Relaxed surfaces of C4Hf8S8Ni (P3m1)

Miller indices refer to the conventional cell with roughly a = 6.8 Å, c = 8.8 Å. A slab's termination, or an adsorbate's site, needn't be the most stable one. Unless it was free, the lattice is the bulk crystal's, which may come from another functional.

A (0001) slab (4 C, 8 Hf, 1 Ni and 8 S atoms, net moment 1.1 μB), relaxed in r2SCAN with the first 12 atoms held:
21
Lattice="6.8626 0 0 -3.4313 5.9432 0 0 0 21.8862" pbc="T T F"
S 0 1.983 6.264
S 3.431 1.981 6.266
S -1.714 4.952 6.264
S 1.714 4.952 6.264
Hf 1.709 0.987 7.791
Hf 5.154 0.987 7.791
Hf 0 3.962 7.789
Hf 3.431 3.97 7.791
C 0 0 9.143
C 3.431 0.004 9.127
C 1.719 2.97 9.127
C 5.144 2.97 9.127
Hf 3.431 1.981 10.307
Hf 0 1.998 10.406
Hf -1.701 4.944 10.406
Hf 1.701 4.944 10.406
S 1.693 0.978 12.044
S 5.169 0.978 12.044
S 0 3.962 11.975
S 3.431 3.988 12.044
Ni 3.431 1.981 12.913

A (0001) slab with F added as an adsorbate (4 C, 1 F, 8 Hf, 1 Ni and 8 S atoms, net moment 1.9 μB), relaxed in r2SCAN with the first 12 atoms held:
22
Lattice="6.8626 0 0 -3.4313 5.9432 0 0 0 21.8862" pbc="T T F"
S 0 1.983 6.264
S 3.431 1.981 6.266
S -1.714 4.952 6.264
S 1.714 4.952 6.264
Hf 1.709 0.987 7.791
Hf 5.154 0.987 7.791
Hf 0 3.962 7.789
Hf 3.431 3.97 7.791
C 0 0 9.143
C 3.431 0.004 9.127
C 1.719 2.97 9.127
C 5.144 2.97 9.127
Hf -0.001 2.007 10.413
Hf 3.432 1.981 10.355
Hf -1.694 4.94 10.411
Hf 1.692 4.94 10.413
S 1.718 0.992 12.007
S 5.134 0.998 12.015
S 0.001 3.962 11.983
S 3.431 3.959 12.007
Ni 3.419 1.988 13.218
F 2.97 2.247 14.883
